Relaxed surfaces of ZnBeTe2 (P-4m2)

Miller indices refer to the conventional cell with roughly a = 4.2 Å, c = 6.0 Å. A slab's termination, or an adsorbate's site, needn't be the most stable one. Unless it was free, the lattice is the bulk crystal's, which may come from another functional.

A (210) slab (7 Be, 14 Te and 7 Zn atoms), relaxed in r2SCAN with the first 12 atoms held:
28
Lattice="5.9237 0 0 0 9.2834 0 0 0 28.1851" pbc="T T F"
Zn 0 3.713 11.772
Te 4.323 8.355 11.772
Te 1.601 1.857 12.7
Be 2.962 6.498 12.7
Zn 0 0 13.628
Te 4.323 4.642 13.628
Be 2.962 2.785 14.557
Te 1.601 7.427 14.557
Te 4.323 0.928 15.485
Zn 0 5.57 15.485
Te 1.601 3.713 16.413
Be 2.962 8.355 16.413
Te 4.492 6.366 8.056
Te 1.619 0.231 8.938
Be 3.321 7.999 9.182
Be 3.483 4.804 9.554
Te 4.472 2.697 9.809
Zn 0.18 7.525 9.849
Be 2.948 1.072 10.83
Te 1.633 5.583 10.896
Zn 0.011 1.784 17.367
Te 4.337 6.483 17.375
Te 1.715 0.036 18.288
Be 3.029 4.57 18.27
Zn 0.47 7.186 18.753
Te 4.214 2.626 19.256
Zn 0.106 4.067 19.971
Te 1.922 5.656 20.276
